Relaxed point defects in NbSbFe (F-43m)

Each is one defect in a periodic cell, named by the atoms that it adds and removes. Nearby atoms may have rearranged, and its site needn't be the most stable one. Unless it was free, the lattice is the bulk crystal's, which may come from another functional.

Sb in place of one Fe atom (Fe15Nb16Sb17, charge +3, atomic moments summing to 2 μB), relaxed in r2SCAN:
48
Lattice="-5.9247 5.9247 -5.9247 5.9247 5.9247 -5.9247 -5.9247 -5.9247 -5.9247" pbc="T T T"
Sb -6.039 5.793 -14.715
Nb -2.906 5.852 -14.738
Fe -4.428 4.403 -13.296
Fe -1.463 7.379 -13.305
Sb -0.189 3.116 -12.03
Nb -0.077 11.769 -11.916
Nb -5.872 -0.006 -11.841
Sb -5.902 2.942 -11.831
Nb -3.023 2.946 -11.847
Nb -5.923 5.918 -11.825
Sb -2.969 5.913 -11.842
Nb 0.007 5.966 -11.838
Nb -2.968 8.869 -11.798
Sb 0.001 8.877 -11.838
Fe -4.447 1.464 -10.364
Fe -4.453 7.386 -10.374
Fe 1.474 7.402 -10.366
Fe -1.518 10.32 -10.386
Fe -1.489 4.451 -10.347
Sb -5.931 -0.005 -8.886
Nb -3.007 -0.017 -8.885
Nb -5.86 2.948 -8.887
Sb -2.963 2.942 -8.892
Sb -5.924 5.918 -8.892
Nb -2.975 5.926 -8.933
Sb 0.002 5.935 -8.886
Nb -0.014 8.841 -8.884
Sb 2.941 8.883 -8.889
Nb -0.085 3.053 -8.799
Sb -8.703 3.124 -8.703
Fe -4.435 -1.463 -7.428
Fe -1.498 1.496 -7.388
Fe -4.453 4.419 -7.422
Fe 1.458 4.457 -7.39
Fe -1.472 7.413 -7.425
Nb -2.797 -2.785 -6.097
Sb -2.807 5.757 -6.074
Sb -2.97 0.035 -5.917
Nb -2.972 2.914 -5.918
Sb 0.002 2.946 -5.918
Sb 2.961 5.917 -5.916
Sb -4.362 -4.326 -4.521
Fe -1.464 -1.461 -4.462
Fe -1.472 4.417 -4.43
Nb -2.972 0.049 -2.975
Nb -0.008 2.946 -3.023
Sb 2.939 2.943 -2.991
Fe -1.51 1.461 -1.512

Sb in place of one Fe atom (Fe15Nb16Sb17, charge -1, atomic moments summing to 1.9 μB), loosely relaxed in r2SCAN:
48
Lattice="-5.9247 5.9247 -5.9247 5.9247 5.9247 -5.9247 -5.9247 -5.9247 -5.9247" pbc="T T T"
Nb -2.953 5.914 -14.792
Sb -6.112 5.724 -14.696
Fe -4.448 4.408 -13.31
Nb -3.034 2.956 -11.881
Sb -2.953 5.923 -11.861
Sb -5.952 2.937 -11.846
Nb -5.909 5.907 -11.82
Nb -2.937 8.868 -11.817
Fe -4.45 1.46 -10.39
Fe -7.325 4.502 -10.379
Fe -1.505 4.459 -10.377
Fe -4.42 7.389 -10.372
Fe -1.548 10.296 -10.377
Sb 1.329 1.626 -10.242
Sb -5.955 0.003 -8.91
Nb -3.033 -0.032 -8.895
Sb -2.979 2.926 -8.923
Nb -5.836 2.986 -8.866
Sb -5.888 5.938 -8.87
Nb -2.933 5.907 -8.905
Sb 0.043 5.947 -8.93
Nb -0.009 8.824 -8.887
Sb -2.973 8.852 -8.861
Sb -8.642 3.091 -8.767
Nb -0.177 3.152 -8.703
Fe -1.422 7.373 -7.458
Fe -4.449 -1.459 -7.441
Fe -7.333 1.473 -7.355
Fe -1.506 1.473 -7.397
Fe -4.402 4.422 -7.429
Fe 1.49 4.445 -7.409
Sb -6.117 -2.834 -6.128
Sb -2.84 5.86 -5.98
Nb 0.041 5.883 -5.964
Nb 5.878 5.893 -5.954
Nb -2.939 -2.931 -5.947
Nb -5.91 0.038 -5.942
Sb -2.952 -0.01 -5.927
Nb -2.931 2.943 -5.946
Sb 0.044 2.917 -5.908
Sb -5.891 2.978 -5.914
Sb 2.971 5.911 -5.938
Fe -4.42 1.481 -4.465
Fe -1.414 4.386 -4.478
Nb -2.935 0.04 -2.982
Sb -2.971 2.99 -2.997
Nb -0.006 2.96 -3.029
Fe -1.544 1.476 -1.551

Sb in place of one Fe atom (Fe15Nb16Sb17, charge +2, atomic moments summing to 1 μB), loosely relaxed in r2SCAN:
48
Lattice="-5.9247 5.9247 -5.9247 5.9247 5.9247 -5.9247 -5.9247 -5.9247 -5.9247" pbc="T T T"
Nb -2.963 5.891 -14.798
Sb -6.023 5.772 -14.725
Fe -4.44 4.393 -13.297
Nb -3.034 2.938 -11.854
Sb -2.958 5.906 -11.86
Sb -5.919 2.927 -11.824
Nb -5.912 5.907 -11.829
Nb -2.945 8.866 -11.793
Fe -4.443 1.451 -10.37
Fe -1.489 4.457 -10.351
Fe -4.441 7.368 -10.375
Fe -1.515 10.316 -10.38
Sb -5.947 -0.015 -8.887
Nb -3.001 -0.025 -8.896
Nb -5.855 2.944 -8.877
Sb -2.97 2.929 -8.904
Sb -5.921 5.908 -8.887
Nb -2.971 5.909 -8.909
Sb 0.007 5.962 -8.889
Nb -0.011 8.839 -8.875
Sb -2.98 8.855 -8.909
Sb 2.949 8.898 -8.898
Nb -0.135 3.131 -8.751
Sb -8.69 3.087 -8.695
Fe -4.423 -1.463 -7.432
Fe -7.355 1.466 -7.358
Fe -1.479 1.479 -7.405
Fe -4.444 4.405 -7.439
Fe 1.469 4.463 -7.397
Fe -1.486 7.403 -7.409
Sb -6.142 -2.793 -6.152
Nb -2.823 -2.787 -6.082
Sb -2.855 5.771 -5.996
Nb -5.96 5.867 -5.966
Sb -2.962 0.038 -5.922
Nb -5.912 0.052 -5.917
Nb -2.941 2.917 -5.935
Sb 0.03 2.928 -5.919
Sb -5.901 2.972 -5.908
Nb 0.04 5.897 -5.922
Sb 2.973 5.91 -5.926
Sb -4.466 -4.216 -4.475
Fe -1.473 -1.47 -4.46
Fe -4.439 1.483 -4.446
Fe -1.436 4.381 -4.448
Nb -2.967 0.036 -2.975
Nb -0.005 2.938 -3.041
Fe -1.52 1.459 -1.529

Sb in place of one Fe atom (Fe15Nb16Sb17, charge +4, atomic moments summing to 1 μB), relaxed in r2SCAN:
48
Lattice="-5.9247 5.9247 -5.9247 5.9247 5.9247 -5.9247 -5.9247 -5.9247 -5.9247" pbc="T T T"
Sb -6.078 5.764 -14.656
Nb -2.909 5.854 -14.746
Fe -4.424 4.418 -13.313
Fe -1.468 7.381 -13.314
Nb -5.874 0.003 -11.842
Sb -2.981 -0.003 -11.84
Nb -3.017 2.937 -11.828
Sb -5.909 2.953 -11.84
Nb -5.917 5.929 -11.813
Sb -2.96 5.917 -11.844
Nb -2.963 8.87 -11.813
Fe -4.443 1.476 -10.367
Fe -1.478 4.444 -10.352
Fe -4.438 7.399 -10.372
Fe -1.495 10.344 -10.394
Sb -5.926 -0.003 -8.886
Nb -3.011 -0.003 -8.889
Nb -5.871 2.952 -8.89
Sb -2.976 2.952 -8.885
Sb -5.913 5.924 -8.914
Nb -2.966 5.93 -8.938
Sb 0.01 5.944 -8.885
Nb 0.006 8.84 -8.894
Sb -2.965 8.878 -8.914
Sb 2.963 8.877 -8.882
Nb -0.106 3.071 -8.778
Sb -8.722 3.114 -8.733
Fe -4.429 -1.476 -7.417
Fe -1.495 1.502 -7.389
Fe -4.457 4.426 -7.428
Fe 1.465 4.46 -7.393
Fe -1.466 7.425 -7.431
Sb -6.107 -2.784 -6.11
Nb -2.831 -2.832 -6.06
Sb -2.797 5.765 -6.08
Nb -6.047 5.798 -6.05
Sb -2.962 0.023 -5.919
Nb -5.904 0.051 -5.905
Sb -5.914 2.94 -5.918
Nb -2.966 2.919 -5.911
Sb 0.01 2.956 -5.909
Sb -4.477 -4.394 -4.507
Fe -1.464 -1.459 -4.468
Fe -4.439 1.475 -4.443
Fe -1.471 4.422 -4.426
Nb -2.963 0.043 -2.972
Nb 0.018 2.94 -3.022
Fe -1.479 1.462 -1.489

Sb in place of one Fe atom (Fe15Nb16Sb17, charge -2, atomic moments summing to 0.9 μB), loosely relaxed in r2SCAN:
48
Lattice="-5.9247 5.9247 -5.9247 5.9247 5.9247 -5.9247 -5.9247 -5.9247 -5.9247" pbc="T T T"
Fe -4.457 4.394 -13.31
Nb -3.034 2.993 -11.869
Sb -0.186 3.125 -11.95
Sb -2.986 5.951 -11.867
Nb -0.021 5.979 -11.868
Nb -0.056 11.769 -11.901
Sb -2.945 0.012 -11.838
Sb -5.943 2.943 -11.834
Nb -5.925 5.913 -11.836
Nb -2.956 8.891 -11.831
Sb 0.011 8.892 -11.833
Fe -4.443 1.476 -10.373
Fe -7.316 4.524 -10.381
Fe -1.565 4.525 -10.366
Fe -4.443 7.403 -10.373
Sb -5.943 0.011 -8.905
Nb -3.03 -0.034 -8.877
Sb -2.942 2.944 -8.907
Nb -5.846 2.993 -8.873
Sb -5.897 5.95 -8.874
Nb -2.958 5.915 -8.912
Sb 0.01 5.924 -8.907
Nb -0.026 8.825 -8.871
Sb -2.991 8.856 -8.874
Sb -0.169 -0.169 -8.808
Nb -8.836 -0.074 -8.842
Sb -8.695 3.125 -8.795
Nb -0.056 3.051 -8.833
Fe -4.452 -1.442 -7.435
Fe -7.362 1.487 -7.387
Fe -1.514 1.466 -7.397
Fe -4.427 4.398 -7.435
Fe 1.49 4.484 -7.389
Fe -1.452 7.39 -7.424
Fe 4.406 7.412 -7.435
Nb -2.902 -2.868 -5.985
Sb -2.797 5.758 -6.008
Sb -2.968 -0.001 -5.909
Nb -2.937 2.904 -5.945
Sb 0.029 2.928 -5.943
Nb 0.063 5.889 -5.941
Fe -4.442 1.48 -4.452
Fe 4.358 4.358 -4.452
Sb -4.444 -4.42 -4.448
Fe -1.397 4.356 -4.448
Sb -2.974 2.967 -2.984
Nb -0.007 2.965 -2.994
Nb -2.937 0.056 -2.948

One Fe vacancy (Fe35Nb36Sb36, charge +3, atomic moments summing to 1.1 μB), loosely relaxed in r2SCAN:
107
Lattice="0 -5.9247 11.8495 11.8495 0 5.9247 -5.9247 11.8495 0" pbc="T T T"
Nb 0.037 0.025 0.029
Fe -1.466 4.425 1.506
Nb 2.943 0.026 2.936
Nb 0.013 2.927 2.935
Sb -0.002 -0.005 2.967
Sb 2.961 2.963 2.964
Nb -2.966 5.919 2.968
Sb -0.006 5.929 2.965
Sb -2.961 8.881 2.96
Nb 0.002 8.891 2.971
Fe 1.505 -1.461 4.421
Fe -1.462 1.503 4.427
Fe 4.422 1.461 4.426
Fe 1.457 4.423 4.425
Fe -1.482 7.408 4.449
Fe 4.439 7.4 4.436
Fe 1.482 10.371 4.444
Sb 0.006 -2.958 5.917
Nb 0.006 0.009 5.938
Sb 2.959 -0.001 5.928
Nb 5.926 0.001 5.926
Sb 8.891 -0.001 5.924
Nb 2.96 2.948 5.939
Sb -0.005 2.962 5.938
Sb 5.917 2.956 5.919
Nb 8.883 2.952 5.931
Sb -2.968 5.919 5.923
Nb -0.008 5.937 5.941
Sb 2.956 5.921 5.922
Nb 5.923 5.916 5.921
Sb 8.89 5.912 5.929
Nb -2.956 8.881 5.93
Sb -0.001 8.896 5.925
Nb 2.964 8.884 5.923
Sb 5.924 8.879 5.92
Fe 4.441 -1.476 7.405
Fe 1.482 1.481 7.409
Fe 7.404 1.477 7.4
Fe 4.434 4.439 7.398
Fe -1.485 4.452 7.414
Fe -4.437 7.413 7.406
Fe 1.475 7.411 7.402
Fe 7.407 7.403 7.407
Fe 4.464 10.385 7.384
Nb 0.013 -2.967 8.883
Sb 2.966 -2.958 8.887
Nb 5.93 -2.957 8.891
Sb 0.004 -0.003 8.904
Nb 2.966 0.007 8.891
Sb 5.921 0.001 8.889
Nb 8.883 0.005 8.881
Sb -2.965 2.966 8.897
Nb -0.003 2.966 8.903
Sb 2.956 2.97 8.896
Nb 5.919 2.959 8.886
Sb 8.876 2.958 8.887
Nb -2.966 5.935 8.886
Sb -0.005 5.931 8.899
Nb 2.96 5.929 8.887
Sb 5.919 5.915 8.883
Sb 2.967 8.894 8.881
Nb 5.929 8.872 8.875
Fe 1.507 -1.496 10.393
Fe 7.413 -1.474 10.363
Fe -1.481 1.483 10.384
Fe 4.439 1.484 10.369
Fe 7.405 4.444 10.365
Fe -4.465 4.463 10.389
Fe 1.474 4.454 10.377
Fe -1.498 7.432 10.387
Fe 4.451 7.415 10.358
Sb 0.001 -2.96 11.85
Nb 8.896 -2.957 11.848
Nb 5.93 0.005 11.848
Sb 8.894 0.004 11.847
Sb 5.92 2.965 11.847
Sb -2.959 5.924 11.848
Sb 2.968 5.932 11.848
Nb 5.925 5.927 11.845
Nb 2.937 -2.984 11.874
Sb 5.931 -2.958 11.851
Nb 0.008 0.008 11.864
Sb 2.963 0.007 11.853
Nb -2.968 2.954 11.86
Sb -0.005 2.973 11.86
Nb 2.961 2.97 11.852
Nb 8.883 2.964 11.855
Nb 0.009 5.936 11.861
Fe 7.411 -4.439 13.335
Fe 4.426 -1.497 13.314
Fe 10.383 -1.476 13.332
Fe 1.478 1.482 13.34
Fe 7.406 1.484 13.331
Fe 4.445 4.448 13.332
Fe -1.498 4.462 13.355
Sb 5.929 -5.922 14.812
Nb 5.936 -2.97 14.808
Sb 8.902 -2.963 14.815
Nb 2.965 0.013 14.802
Sb 5.926 -0.01 14.807
Nb 8.892 0.001 14.816
Sb 2.963 2.971 14.813
Nb 5.926 2.958 14.809
Nb 2.972 5.927 14.812
Sb 5.93 5.925 14.807
Fe 10.394 -4.461 16.31
Fe 7.407 -1.492 16.293

One Fe vacancy (Fe35Nb36Sb36, charge +2), relaxed in r2SCAN:
107
Lattice="0 -5.9247 11.8495 11.8495 0 5.9247 -5.9247 11.8495 0" pbc="T T T"
Nb 0.031 0.024 0.03
Fe -1.466 4.426 1.503
Nb 2.935 0.027 2.937
Nb 0.025 2.937 2.941
Sb 0 0.002 2.963
Sb 5.926 0.002 2.963
Sb 2.959 2.962 2.962
Nb -2.964 5.922 2.967
Sb -0.003 5.925 2.967
Sb -2.963 8.886 2.963
Nb 0 8.889 2.968
Fe 1.501 -1.461 4.426
Fe -1.464 1.502 4.428
Fe 4.424 1.463 4.426
Fe 1.459 4.427 4.43
Fe -1.483 7.408 4.444
Fe 4.439 7.399 4.439
Fe 1.481 10.371 4.443
Sb 0.008 -2.957 5.917
Nb 0.008 0.007 5.934
Sb 2.96 0.001 5.927
Nb 5.925 -0.004 5.925
Sb 8.888 -0.001 5.923
Nb -2.964 2.966 5.93
Sb -0.004 2.964 5.933
Nb 2.954 2.956 5.933
Sb 5.915 2.954 5.919
Nb 8.883 2.954 5.931
Sb -2.965 5.925 5.924
Nb -0.005 5.926 5.932
Sb 2.954 5.918 5.921
Nb 5.922 5.915 5.922
Sb 8.888 5.913 5.93
Nb -2.958 8.889 5.926
Sb -0.002 8.889 5.924
Nb 2.963 8.883 5.923
Sb 5.923 8.879 5.922
Fe 4.442 -1.477 7.406
Fe 1.48 1.483 7.411
Fe 7.405 1.48 7.401
Fe -1.487 4.45 7.415
Fe 4.436 4.439 7.4
Fe -4.44 7.413 7.407
Fe 1.478 7.411 7.404
Fe 7.408 7.405 7.407
Fe 4.462 10.386 7.385
Nb 0.011 -2.966 8.884
Sb 2.964 -2.959 8.888
Nb 5.929 -2.957 8.889
Sb 0.004 -0.001 8.9
Nb 2.966 0.003 8.892
Sb 5.922 0.002 8.889
Nb 8.886 0.006 8.88
Sb -2.967 2.964 8.896
Nb -0.004 2.967 8.898
Sb 2.956 2.967 8.894
Nb 5.921 2.962 8.887
Sb 8.882 2.959 8.888
Nb -2.968 5.932 8.887
Sb -0.005 5.933 8.894
Nb 2.961 5.927 8.887
Sb 5.92 5.92 8.883
Sb 2.968 8.892 8.881
Nb 5.934 8.881 8.88
Fe 1.501 -1.495 10.389
Fe 7.413 -1.474 10.365
Fe -1.484 1.482 10.382
Fe 4.441 1.484 10.371
Fe 7.405 4.444 10.367
Fe -4.462 4.461 10.387
Fe 1.474 4.453 10.376
Fe -1.497 7.43 10.388
Fe 4.45 7.415 10.361
Sb 5.931 -2.959 11.849
Nb 8.898 -2.957 11.848
Nb 5.93 0.003 11.847
Sb 8.894 0.005 11.849
Sb 5.923 2.964 11.848
Sb 2.967 5.93 11.847
Nb 5.926 5.926 11.847
Sb 0.002 -2.965 11.853
Nb 2.939 -2.986 11.878
Nb 0.006 0.006 11.862
Sb 2.962 0.005 11.854
Nb -2.968 2.955 11.86
Sb -0.006 2.971 11.859
Nb 2.962 2.967 11.852
Sb -2.962 5.927 11.85
Nb 0.008 5.933 11.859
Fe 7.41 -4.441 13.333
Fe 4.428 -1.497 13.313
Fe 10.381 -1.478 13.332
Fe 1.476 1.482 13.336
Fe 7.405 1.483 13.332
Fe 4.445 4.447 13.332
Fe -1.499 4.464 13.352
Nb 5.933 -2.97 14.807
Sb 8.899 -2.966 14.814
Nb 2.957 0.004 14.809
Sb 5.923 -0.009 14.808
Nb 8.89 -0.002 14.816
Sb 2.963 2.966 14.812
Nb 5.923 2.959 14.811
Nb 2.969 5.922 14.813
Sb 5.928 5.926 14.809
Fe 10.39 -4.46 16.311
Fe 7.406 -1.492 16.293

One interstitial Nb atom (Fe36Nb37Sb36, charge +4, atomic moments summing to 1 μB), relaxed in r2SCAN:
109
Lattice="0 -5.9247 11.8495 11.8495 0 5.9247 -5.9247 11.8495 0" pbc="T T T"
Sb -2.963 5.926 0.017
Fe 1.472 1.485 1.484
Fe -1.475 4.447 1.477
Sb -0.008 0 2.937
Nb 0.009 2.964 2.928
Sb 2.968 2.96 2.95
Nb 2.961 -0.001 2.959
Nb -2.96 5.925 2.965
Sb -0.006 5.93 2.969
Sb -2.966 8.88 2.971
Nb -0.009 8.887 2.974
Sb -0.009 11.843 2.956
Fe 1.482 -1.493 4.439
Fe 4.442 1.485 4.437
Fe 1.512 4.471 4.408
Fe 4.443 7.408 4.432
Fe 1.473 10.367 4.434
Fe -1.488 1.485 4.474
Fe -1.484 7.408 4.452
Nb 0.08 -0.097 5.845
Sb 0.081 3.056 5.838
Sb 2.986 0.009 5.924
Nb 5.934 -0.003 5.915
Sb 8.886 -0.008 5.9
Nb 2.994 2.966 5.911
Sb 5.933 2.951 5.919
Nb 8.891 2.951 5.909
Sb 2.969 5.927 5.918
Nb 5.923 5.919 5.92
Sb -2.963 5.953 5.932
Nb 0.007 5.958 5.92
Nb -2.961 8.892 5.93
Sb -0.003 8.899 5.925
Nb 2.957 8.883 5.917
Sb 5.911 8.879 5.927
Nb 5.918 11.845 5.919
Fe 4.44 -1.474 7.405
Nb -1.489 1.465 7.403
Fe 1.451 1.484 7.406
Fe 7.417 1.474 7.395
Fe -1.487 4.422 7.405
Fe 4.449 4.437 7.396
Fe -4.454 7.399 7.413
Fe 1.477 7.403 7.394
Fe 7.405 7.406 7.406
Fe 4.431 10.367 7.402
Nb 8.887 -0.011 8.839
Nb -0.004 -3.014 8.882
Sb 2.963 -2.96 8.882
Nb 5.922 -2.959 8.883
Nb 2.998 -0.007 8.885
Sb 5.934 -0.002 8.873
Sb 2.992 2.953 8.875
Nb 5.935 2.954 8.876
Sb 8.896 2.955 8.851
Nb 2.96 5.918 8.874
Sb 5.92 5.92 8.878
Nb -2.974 5.953 8.898
Sb -0.011 5.955 8.878
Sb 2.961 8.873 8.873
Nb 5.919 8.879 8.881
Sb 0.087 -0.098 8.97
Nb 0.082 3.046 8.968
Sb -3.058 3.052 8.967
Fe 7.377 -1.521 10.334
Fe -1.481 1.484 10.332
Fe 1.502 -1.513 10.39
Fe 4.44 1.464 10.36
Fe 1.467 4.427 10.355
Fe 7.402 4.439 10.364
Fe -4.482 4.467 10.398
Fe -1.495 7.399 10.364
Fe 4.433 7.387 10.362
Sb -0.007 -2.974 11.838
Nb 2.957 -2.97 11.846
Sb 5.912 -2.977 11.843
Nb 8.878 -3.027 11.836
Sb 8.795 -0.103 11.75
Sb 2.949 -0.009 11.849
Nb 5.884 -0.016 11.839
Nb 2.944 2.942 11.847
Sb 5.886 2.943 11.847
Nb 8.797 3.049 11.761
Nb -0.016 5.918 11.847
Sb 2.951 5.894 11.837
Nb 5.911 5.906 11.849
Sb 5.914 8.844 11.845
Nb -0.002 -0.008 11.883
Nb -2.976 2.964 11.881
Sb -0.02 2.953 11.879
Sb -2.973 5.925 11.856
Fe 7.396 -4.461 13.314
Fe 4.444 -1.484 13.316
Fe 10.364 -1.474 13.321
Fe 1.467 1.474 13.323
Fe 7.431 1.482 13.315
Fe -1.497 4.441 13.332
Fe 4.429 4.423 13.323
Nb 5.92 -2.973 14.802
Sb 8.884 -3.008 14.791
Nb 2.957 -0.003 14.804
Sb 5.899 -0.005 14.8
Sb 2.94 2.951 14.807
Nb 5.883 2.952 14.813
Nb 2.951 5.902 14.798
Sb 5.908 5.903 14.803
Nb 8.805 -0.1 14.883
Fe 10.365 -4.45 16.277
Fe 7.399 -1.497 16.292

One Nb vacancy (Fe36Nb35Sb36, charge -5), relaxed in r2SCAN:
107
Lattice="0 -5.9247 11.8495 11.8495 0 5.9247 -5.9247 11.8495 0" pbc="T T T"
Fe -1.467 4.449 1.463
Fe 1.593 1.599 1.592
Sb 0.004 -0.001 2.805
Nb 0.038 2.955 2.944
Sb -2.975 8.898 2.95
Nb 2.955 0.034 2.951
Sb 5.917 0.009 2.966
Sb 3.003 3.015 3.008
Nb -2.96 5.926 2.952
Sb 0.003 5.924 2.959
Nb 2.975 5.957 2.98
Nb -0.002 8.898 2.964
Fe 1.473 -1.469 4.44
Fe -1.462 1.472 4.423
Fe -1.487 7.412 4.439
Fe 4.473 1.512 4.468
Fe 1.499 4.476 4.467
Fe 4.453 7.427 4.461
Fe 1.477 10.389 4.458
Nb 0.011 -0.005 5.858
Sb 2.988 0.001 5.914
Nb 5.982 0.013 5.928
Sb 9.034 0.006 5.924
Nb -2.945 2.951 5.892
Sb 0.018 2.955 5.904
Nb 2.985 2.974 5.943
Sb 5.947 2.999 5.935
Nb 8.905 2.961 5.889
Sb -2.966 5.921 5.925
Nb 0.002 5.924 5.925
Sb 2.97 5.945 5.944
Nb 5.931 5.991 5.935
Nb -2.973 8.886 5.923
Sb 0.001 8.891 5.928
Sb 5.925 9.04 5.928
Nb 2.971 8.906 5.961
Fe 4.437 -1.489 7.415
Fe 1.502 1.482 7.397
Fe 7.411 1.478 7.396
Fe -1.458 4.425 7.375
Fe 4.444 4.453 7.427
Fe -4.462 7.392 7.402
Fe 1.45 7.384 7.425
Fe 7.395 7.409 7.398
Fe 4.329 10.256 7.519
Sb -2.918 2.922 8.834
Nb -0.035 -2.978 8.89
Sb 2.939 -2.98 8.893
Sb 0.01 -0.021 8.851
Nb 2.965 -0.017 8.887
Sb 5.931 -0.003 8.885
Nb 8.899 -0.032 8.868
Nb 0.018 2.942 8.875
Sb 2.974 2.951 8.898
Nb 5.943 2.963 8.89
Sb 8.906 2.956 8.864
Nb -2.98 5.889 8.894
Sb -0.021 5.906 8.894
Nb 2.952 5.907 8.909
Sb 5.924 5.935 8.913
Sb 2.91 8.841 8.927
Nb -0.032 8.87 8.898
Nb 5.889 8.898 8.879
Fe -1.457 1.453 10.339
Fe -4.332 4.33 10.253
Fe 1.471 -1.483 10.372
Fe 7.374 -1.497 10.382
Fe 4.447 1.48 10.371
Fe 1.472 4.424 10.369
Fe 7.415 4.434 10.362
Fe -1.501 7.389 10.378
Fe 4.415 7.382 10.398
Sb 0 -3.11 11.843
Nb 8.865 -2.97 11.849
Nb 0.004 -0.057 11.837
Sb -2.958 0.007 11.841
Sb 8.889 -0.004 11.817
Sb -0.011 2.936 11.848
Nb -2.973 2.97 11.813
Sb 5.916 8.882 11.842
Nb 2.943 -2.974 11.882
Sb 5.893 -2.965 11.853
Sb 2.96 -0.006 11.852
Nb 5.925 -0.001 11.851
Nb 2.963 2.961 11.866
Sb 5.928 2.965 11.856
Sb -3.119 5.921 11.85
Nb -0.067 5.915 11.855
Sb 2.925 5.915 11.87
Nb 5.913 5.922 11.906
Fe 7.37 -4.428 13.321
Fe 10.354 -1.47 13.294
Fe 4.458 -1.447 13.346
Fe 1.491 1.489 13.34
Fe 7.423 1.469 13.298
Fe -1.485 4.453 13.32
Fe 4.447 4.455 13.335
Nb 5.925 -2.94 14.82
Sb 8.845 -2.92 14.769
Sb 5.929 0.032 14.815
Nb 8.896 0.001 14.789
Sb 2.967 2.985 14.829
Nb 5.957 2.982 14.824
Nb 2.966 5.959 14.829
Sb 5.919 5.925 14.959
Fe 10.257 -4.328 16.181
Fe 7.398 -1.444 16.278
